Relaxed structures from a DFT study of Rh on Si's site at the 30° Shockley partial in Si (Fd-3m)

They can include metastable forms and reference structures, such as a clean host or a free molecule. Learned potentials proposed many of the starting structures, and made any amorphous part.

The defect in the dipole's cell (RhSi575, net moment 1 μB), relaxed in r2SCAN:
576
Lattice="20.5541 -18.8822 0.9265 19.5229 18.8822 -0.7957 0 0 15.3992" pbc="T T T"
Si 11.989 9.033 -0.319
Si 27.573 9.811 -0.257
Si 25.389 6.665 -0.16
Si 25.365 9.014 -0.178
Si 14.229 9.814 -0.208
Si 14.252 12.183 -0.195
Si 16.55 3.534 -0.08
Si 23.236 3.528 -0.053
Si 16.499 5.891 -0.15
Si 23.177 5.88 -0.115
Si 18.725 6.669 -0.119
Si 18.705 9.026 -0.14
Si 20.929 9.807 -0.134
Si 20.937 12.164 -0.111
Si 23.157 12.948 -0.135
Si 16.494 12.958 -0.127
Si 16.551 15.319 -0.061
Si 23.191 15.305 -0.073
Si 21.026 2.741 -0.034
Si 18.794 16.108 -0.031
Si 12.378 -0.413 0.142
Si 18.921 -0.397 0.091
Si 14.55 0.389 0.072
Si 21.128 0.387 0.079
Si 12.422 -2.781 0.266
Si 25.784 -2.729 0.274
Si 28.09 -6.65 0.408
Si 10.288 -6.039 0.435
Si 10.283 -3.73 0.434
Si 30.32 -5.821 0.509
Si 30.33 -3.427 0.454
Si 8.05 -6.737 0.556
Si 5.876 -2.775 0.667
Si 32.601 -2.699 0.751
Si 5.947 -0.394 0.842
Si 3.782 0.41 0.93
Si 32.798 -0.328 0.997
Si 39.526 -0.405 1.059
Si 37.328 0.404 1.102
Si 4.062 2.764 1.154
Si 6.331 3.531 1.238
Si 6.376 5.896 1.316
Si 33.089 3.564 1.412
Si 33.122 5.913 1.469
Si 8.625 6.65 1.517
Si 28.714 6.687 1.621
Si 28.695 9.032 1.637
Si 10.872 9.846 1.578
Si 9.183 -0.626 1.714
Si 30.967 2.557 1.702
Si 10.949 2.694 1.679
Si 13.135 5.881 1.68
Si 15.354 9.034 1.731
Si 13.173 3.517 1.763
Si 26.569 3.53 1.815
Si 19.844 5.881 1.815
Si 26.513 5.883 1.752
Si 15.365 6.671 1.758
Si 22.062 6.663 1.808
Si 22.038 9.016 1.788
Si 17.587 9.813 1.779
Si 24.255 9.797 1.753
Si 24.254 12.146 1.772
Si 17.602 12.173 1.801
Si 19.833 12.955 1.821
Si 17.682 2.745 1.868
Si 24.364 2.743 1.872
Si 19.9 3.527 1.877
Si 19.882 15.312 1.887
Si 22.109 16.106 1.874
Si 15.598 -0.4 2.045
Si 22.286 -0.398 1.993
Si 11.243 0.367 2.037
Si 17.804 0.392 2.01
Si 24.497 0.39 1.968
Si 17.963 -16.109 2.08
Si 20.19 -15.315 2.066
Si 20.242 -12.956 2.144
Si 20.183 -3.534 2.118
Si 15.726 -2.755 2.13
Si 22.402 -2.751 2.127
Si 29.107 -0.199 2.097
Si 15.813 -12.174 2.195
Si 22.473 -12.17 2.163
Si 15.818 -9.821 2.225
Si 22.495 -9.807 2.195
Si 18.034 -9.03 2.189
Si 24.73 -9.021 2.244
Si 18.015 -6.675 2.179
Si 24.73 -6.652 2.227
Si 13.57 -5.909 2.242
Si 20.234 -5.889 2.171
Si 13.528 -3.555 2.192
Si 26.955 -3.467 2.234
Si 11.388 -9.072 2.347
Si 26.967 -5.847 2.307
Si 9.169 -2.886 2.325
Si 29.201 -2.604 2.328
Si 29.199 -9.849 2.403
Si 11.376 -6.733 2.369
Si 31.44 -6.652 2.464
Si 6.944 -5.962 2.498
Si 6.961 -3.623 2.542
Si 33.684 -5.887 2.638
Rh 31.279 0.425 2.559
Si 33.721 -3.514 2.693
Si 7.252 0.365 2.691
Si 35.984 -2.764 2.789
Si 2.71 -0.407 2.847
Si 0.518 0.402 2.892
Si 36.158 -0.4 2.982
Si 33.969 0.471 3.022
Si 7.476 2.706 3.146
Si 34.201 2.806 3.301
Si 32.023 6.698 3.412
Si 9.747 3.433 3.535
Si 29.83 3.61 3.521
Si 9.752 5.826 3.476
Si 29.805 5.944 3.535
Si 11.989 9.034 3.531
Si 11.987 6.652 3.578
Si 14.226 9.824 3.64
Si 27.586 9.799 3.585
Si 14.318 2.736 3.73
Si 16.494 5.885 3.7
Si 23.185 5.88 3.731
Si 18.721 6.666 3.73
Si 25.398 6.669 3.681
Si 18.705 9.025 3.707
Si 25.37 9.019 3.667
Si 20.93 9.807 3.714
Si 14.242 12.198 3.653
Si 20.943 12.165 3.735
Si 23.167 12.949 3.712
Si 16.486 12.965 3.723
Si 21.031 2.742 3.811
Si 27.66 2.756 3.759
Si 16.544 3.527 3.771
Si 23.241 3.526 3.79
Si 16.534 15.327 3.791
Si 23.213 15.307 3.77
Si 18.776 16.111 3.82
Si 18.959 -0.395 3.926
Si 25.535 -0.397 3.943
Si 21.165 0.389 3.912
Si 27.717 0.394 3.895
Si 21.273 -16.113 3.984
Si 16.887 -15.299 4.029
Si 23.516 -15.32 4.012
Si 19.059 -2.75 4.032
Si 12.226 -0.43 4.046
Si 14.44 0.386 3.951
Si 23.575 -12.96 4.09
Si 16.919 -12.948 4.104
Si 19.138 -12.165 4.077
Si 19.148 -9.81 4.11
Si 21.371 -9.028 4.116
Si 21.354 -6.672 4.104
Si 16.902 -5.894 4.105
Si 23.58 -5.893 4.135
Si 16.85 -3.541 4.054
Si 23.533 -3.537 4.073
Si 12.416 -2.777 4.122
Si 25.754 -2.741 4.117
Si 25.817 -12.185 4.158
Si 12.507 -9.849 4.24
Si 25.844 -9.816 4.183
Si 14.71 -9.037 4.159
Si 14.692 -6.686 4.153
Si 28.082 -9.035 4.3
Si 28.091 -6.654 4.257
Si 10.245 -5.92 4.29
Si 10.225 -3.558 4.296
Si 30.336 -3.448 4.298
Si 8.048 -6.735 4.405
Si 30.326 -5.836 4.358
Si 5.918 -2.796 4.508
Si 32.61 -2.727 4.625
Si 6.128 -0.432 4.628
Si 3.92 0.392 4.731
Si 32.869 -0.38 4.933
Si 39.449 -0.4 4.915
Si 30.774 0.622 4.944
Si 37.238 0.406 4.961
Si 4.082 2.756 4.993
Si 6.345 3.521 5.071
Si 6.384 5.889 5.157
Si 33.112 3.615 5.252
Si 33.129 5.95 5.323
Si 8.63 6.648 5.362
Si 10.873 9.844 5.43
Si 10.923 2.68 5.544
Si 30.904 2.875 5.453
Si 13.126 5.87 5.533
Si 28.709 6.689 5.496
Si 28.694 9.032 5.497
Si 13.159 3.502 5.617
Si 26.502 5.898 5.608
Si 15.36 6.664 5.606
Si 15.352 9.03 5.575
Si 22.038 9.015 5.635
Si 17.587 9.809 5.625
Si 24.255 9.794 5.601
Si 24.251 12.142 5.625
Si 17.605 12.17 5.643
Si 17.686 2.745 5.713
Si 24.346 2.746 5.729
Si 19.903 3.527 5.723
Si 26.543 3.55 5.665
Si 19.846 5.882 5.661
Si 22.064 6.662 5.653
Si 19.837 12.954 5.664
Si 19.889 15.313 5.725
Si 22.118 16.107 5.711
Si 28.883 -0.383 5.835
Si 17.83 0.393 5.832
Si 17.944 -16.115 5.94
Si 20.175 -15.319 5.922
Si 15.633 -0.401 5.85
Si 22.248 -0.4 5.871
Si 24.443 0.393 5.859
Si 20.231 -12.961 5.996
Si 15.819 -12.156 6.044
Si 22.462 -12.175 6.015
Si 22.484 -9.815 6.046
Si 18.037 -9.025 6.041
Si 18.014 -6.672 6.033
Si 20.232 -5.89 6.023
Si 13.534 -3.559 6.04
Si 20.178 -3.535 5.97
Si 15.732 -2.755 5.971
Si 22.396 -2.752 5.979
Si 11.092 0.347 5.988
Si 15.821 -9.808 6.077
Si 24.717 -9.037 6.096
Si 24.709 -6.675 6.076
Si 13.576 -5.912 6.083
Si 26.907 -3.524 6.079
Si 11.388 -9.076 6.169
Si 11.379 -6.738 6.169
Si 26.941 -5.887 6.154
Si 29.137 -2.711 6.159
Si 29.2 -9.85 6.251
Si 31.441 -6.655 6.319
Si 9.145 -2.877 6.302
Si 6.939 -5.966 6.351
Si 6.944 -3.628 6.419
Si 33.684 -5.887 6.501
Si 33.723 -3.515 6.574
Si 2.76 -0.404 6.633
Si 7.093 0.393 6.641
Si 35.984 -2.758 6.653
Si 0.559 0.402 6.686
Si 36.113 -0.391 6.881
Si 9.143 -0.624 6.956
Si 33.895 0.442 6.975
Si 7.448 2.723 7.015
Si 34.147 2.792 7.16
Si 9.745 5.831 7.33
Si 32.023 6.72 7.273
Si 9.732 3.442 7.39
Si 29.829 3.578 7.429
Si 29.818 5.926 7.411
Si 11.983 6.65 7.428
Si 11.991 9.03 7.38
Si 27.574 9.809 7.431
Si 16.5 5.89 7.547
Si 25.386 6.671 7.537
Si 25.364 9.018 7.52
Si 14.23 9.814 7.487
Si 14.255 12.183 7.499
Si 14.333 2.737 7.577
Si 27.647 2.772 7.593
Si 16.553 3.533 7.618
Si 23.228 3.53 7.645
Si 23.175 5.883 7.584
Si 18.727 6.668 7.578
Si 18.707 9.026 7.556
Si 20.931 9.806 7.563
Si 20.938 12.163 7.584
Si 23.159 12.947 7.562
Si 16.497 12.956 7.568
Si 16.557 15.316 7.633
Si 23.192 15.304 7.622
Si 27.781 0.423 7.732
Si 21.02 2.742 7.665
Si 18.798 16.108 7.664
Si 21.284 -16.116 7.825
Si 12.381 -0.413 7.842
Si 18.917 -0.396 7.79
Si 25.59 -0.397 7.782
Si 14.554 0.389 7.772
Si 21.122 0.388 7.778
Si 16.854 -15.315 7.883
Si 23.526 -15.324 7.851
Si 23.579 -12.965 7.933
Si 19.128 -12.173 7.929
Si 16.843 -3.536 7.907
Si 23.528 -3.537 7.924
Si 19.051 -2.75 7.884
Si 16.904 -12.958 7.956
Si 25.822 -12.194 8.002
Si 19.144 -9.816 7.961
Si 25.843 -9.825 8.03
Si 14.707 -9.032 8.012
Si 21.368 -9.032 7.968
Si 14.683 -6.683 8.007
Si 21.352 -6.675 7.955
Si 16.894 -5.89 7.957
Si 23.578 -5.895 7.986
Si 12.423 -2.781 7.965
Si 25.752 -2.748 7.969
Si 12.492 -9.818 8.094
Si 28.084 -6.662 8.108
Si 10.29 -6.04 8.132
Si 10.285 -3.731 8.133
Si 28.081 -9.042 8.15
Si 30.319 -5.84 8.209
Si 30.32 -3.451 8.155
Si 8.051 -6.739 8.25
Si 5.878 -2.779 8.364
Si 32.591 -2.713 8.501
Si 5.949 -0.396 8.533
Si 3.784 0.409 8.617
Si 39.536 -0.405 8.732
Si 37.342 0.404 8.772
Si 32.793 -0.366 8.922
Si 4.063 2.763 8.851
Si 6.332 3.53 8.936
Si 6.376 5.894 9.015
Si 33.108 3.614 9.13
Si 33.13 5.951 9.177
Si 8.625 6.648 9.217
Si 28.695 6.727 9.333
Si 28.686 9.06 9.343
Si 10.874 9.84 9.278
Si 9.181 -0.627 9.413
Si 10.949 2.693 9.379
Si 30.902 2.879 9.376
Si 13.135 5.88 9.38
Si 15.356 9.031 9.427
Si 13.174 3.517 9.463
Si 26.544 3.548 9.521
Si 19.845 5.883 9.515
Si 26.502 5.9 9.456
Si 15.367 6.669 9.456
Si 22.064 6.664 9.51
Si 22.039 9.017 9.488
Si 17.589 9.81 9.476
Si 24.256 9.799 9.454
Si 24.254 12.147 9.472
Si 17.607 12.17 9.496
Si 19.837 12.953 9.517
Si 17.683 2.746 9.569
Si 24.347 2.747 9.576
Si 19.901 3.527 9.58
Si 19.889 15.31 9.582
Si 22.114 16.105 9.571
Si 15.602 -0.399 9.747
Si 22.262 -0.399 9.706
Si 28.816 -0.377 9.7
Si 11.242 0.366 9.736
Si 17.809 0.393 9.715
Si 24.46 0.393 9.688
Si 17.96 -16.114 9.778
Si 20.186 -15.318 9.762
Si 20.238 -12.961 9.842
Si 20.179 -3.534 9.82
Si 15.728 -2.753 9.831
Si 22.395 -2.752 9.83
Si 15.819 -12.156 9.898
Si 22.468 -12.178 9.861
Si 15.822 -9.807 9.926
Si 22.485 -9.818 9.895
Si 18.037 -9.025 9.89
Si 24.718 -9.039 9.944
Si 18.016 -6.672 9.88
Si 24.707 -6.677 9.926
Si 13.572 -5.906 9.942
Si 20.232 -5.889 9.872
Si 13.529 -3.552 9.892
Si 26.899 -3.526 9.932
Si 11.387 -9.065 10.05
Si 26.938 -5.89 10.006
Si 9.169 -2.887 10.024
Si 29.123 -2.706 10.015
Si 30.884 0.614 9.961
Si 29.199 -9.852 10.103
Si 11.376 -6.727 10.071
Si 31.448 -6.66 10.164
Si 6.946 -5.968 10.198
Si 6.961 -3.626 10.241
Si 33.698 -5.905 10.342
Si 33.745 -3.542 10.402
Si 7.247 0.364 10.389
Si 36.012 -2.773 10.49
Si 2.72 -0.407 10.534
Si 0.533 0.402 10.573
Si 36.291 -0.418 10.692
Si 34.129 0.391 10.75
Si 7.475 2.704 10.845
Si 34.202 2.766 10.994
Si 32.028 6.716 11.125
Si 9.746 3.433 11.235
Si 9.751 5.825 11.177
Si 11.991 9.032 11.232
Si 29.799 3.711 11.275
Si 29.791 6.019 11.261
Si 11.986 6.65 11.278
Si 14.231 9.812 11.34
Si 27.586 9.801 11.302
Si 14.318 2.737 11.431
Si 27.658 2.771 11.444
Si 16.494 5.886 11.4
Si 23.185 5.882 11.436
Si 18.721 6.667 11.43
Si 25.395 6.676 11.39
Si 18.705 9.026 11.407
Si 25.369 9.024 11.372
Si 20.93 9.808 11.415
Si 14.254 12.18 11.353
Si 20.943 12.166 11.435
Si 23.167 12.95 11.412
Si 16.496 12.952 11.423
Si 21.031 2.743 11.517
Si 16.545 3.528 11.472
Si 23.24 3.528 11.5
Si 16.553 15.311 11.489
Si 23.213 15.308 11.471
Si 18.792 16.106 11.518
Si 18.963 -0.393 11.637
Si 21.169 0.391 11.632
Si 27.711 0.405 11.607
Si 21.277 -16.114 11.679
Si 16.884 -15.31 11.728
Si 23.519 -15.32 11.709
Si 19.061 -2.747 11.736
Si 12.226 -0.429 11.747
Si 25.536 -0.394 11.651
Si 14.439 0.386 11.652
Si 16.918 -12.955 11.802
Si 23.576 -12.96 11.789
Si 19.138 -12.169 11.777
Si 19.146 -9.812 11.811
Si 21.37 -9.03 11.817
Si 21.352 -6.673 11.806
Si 16.905 -5.89 11.807
Si 23.578 -5.894 11.837
Si 16.852 -3.538 11.756
Si 23.529 -3.538 11.777
Si 12.415 -2.776 11.823
Si 25.749 -2.743 11.823
Si 25.818 -12.185 11.857
Si 12.51 -9.835 11.945
Si 25.844 -9.818 11.883
Si 14.714 -9.028 11.862
Si 14.694 -6.679 11.855
Si 28.084 -9.037 12
Si 28.092 -6.657 11.956
Si 10.245 -5.917 11.992
Si 10.224 -3.556 11.997
Si 30.344 -3.448 11.994
Si 8.047 -6.733 12.113
Si 30.331 -5.837 12.051
Si 5.918 -2.797 12.208
Si 32.637 -2.738 12.321
Si 6.123 -0.433 12.329
Si 3.913 0.391 12.433
Si 30.954 0.604 12.42
Si 33.018 -0.408 12.644
Si 39.516 -0.408 12.617
Si 37.336 0.402 12.66
Si 4.081 2.756 12.693
Si 6.344 3.52 12.771
Si 33.139 3.607 12.947
Si 6.384 5.89 12.857
Si 33.144 5.945 13.021
Si 30.943 2.848 13.101
Si 8.63 6.649 13.063
Si 10.873 9.848 13.13
Si 10.921 2.68 13.244
Si 13.126 5.87 13.234
Si 28.716 6.686 13.242
Si 28.697 9.031 13.221
Si 13.158 3.502 13.318
Si 26.507 5.896 13.311
Si 15.36 6.663 13.308
Si 15.353 9.027 13.279
Si 22.037 9.017 13.338
Si 17.587 9.808 13.328
Si 24.253 9.795 13.306
Si 24.249 12.144 13.328
Si 17.607 12.168 13.349
Si 17.686 2.747 13.416
Si 24.36 2.744 13.434
Si 19.903 3.529 13.427
Si 26.557 3.547 13.371
Si 19.845 5.883 13.363
Si 22.063 6.664 13.357
Si 19.838 12.953 13.367
Si 19.891 15.311 13.43
Si 22.119 16.108 13.415
Si 29.02 -0.341 13.457
Si 17.827 0.394 13.536
Si 17.964 -16.113 13.632
Si 20.188 -15.314 13.619
Si 15.631 -0.4 13.552
Si 22.28 -0.395 13.586
Si 24.49 0.393 13.588
Si 20.239 -12.956 13.695
Si 15.828 -12.154 13.742
Si 22.468 -12.169 13.714
Si 22.489 -9.81 13.745
Si 18.041 -9.022 13.741
Si 18.018 -6.669 13.734
Si 20.236 -5.886 13.726
Si 13.534 -3.558 13.741
Si 20.184 -3.531 13.673
Si 15.731 -2.755 13.672
Si 22.403 -2.749 13.686
Si 11.089 0.348 13.687
Si 15.825 -9.805 13.776
Si 24.723 -9.028 13.796
Si 24.719 -6.665 13.776
Si 13.575 -5.911 13.785
Si 26.927 -3.504 13.777
Si 29.163 -2.681 13.848
Si 11.388 -9.073 13.875
Si 11.379 -6.736 13.872
Si 26.953 -5.872 13.852
Si 29.201 -9.849 13.952
Si 31.443 -6.648 14.019
Si 9.143 -2.876 14.003
Si 6.937 -5.963 14.057
Si 6.942 -3.625 14.122
Si 33.693 -5.904 14.196
Si 33.742 -3.54 14.256
Si 36.003 -2.769 14.343
Si 2.765 -0.404 14.348
Si 7.087 0.392 14.343
Si 0.568 0.401 14.408
Si 36.225 -0.41 14.562
Si 34.046 0.424 14.605
Si 9.139 -0.622 14.657
Si 7.446 2.723 14.716
Si 34.184 2.782 14.849
Si 9.744 5.831 15.03
Si 32.032 6.706 14.969
Si 9.73 3.442 15.091
Si 29.858 5.839 15.123
Si 11.982 6.652 15.128
Si 29.918 3.452 15.164
Si 14.331 2.737 15.277
Si 27.69 2.763 15.281
Si 21.288 -16.113 15.526
Si 25.719 -0.378 15.493
Si 27.964 0.435 15.457
Si 16.875 -15.309 15.577
Si 23.528 -15.322 15.552
Si 23.582 -12.961 15.634
Si 19.137 -12.167 15.629
Si 16.842 -3.537 15.607
Si 23.552 -3.523 15.626
Si 19.051 -2.75 15.584
Si 16.916 -12.955 15.653
Si 25.824 -12.189 15.703
Si 19.151 -9.81 15.661
Si 25.847 -9.819 15.73
Si 14.707 -9.037 15.712
Si 21.375 -9.024 15.668
Si 14.683 -6.686 15.707
Si 21.364 -6.666 15.656
Si 16.894 -5.892 15.657
Si 23.592 -5.881 15.686
Si 12.494 -9.828 15.793
Si 28.084 -9.033 15.85
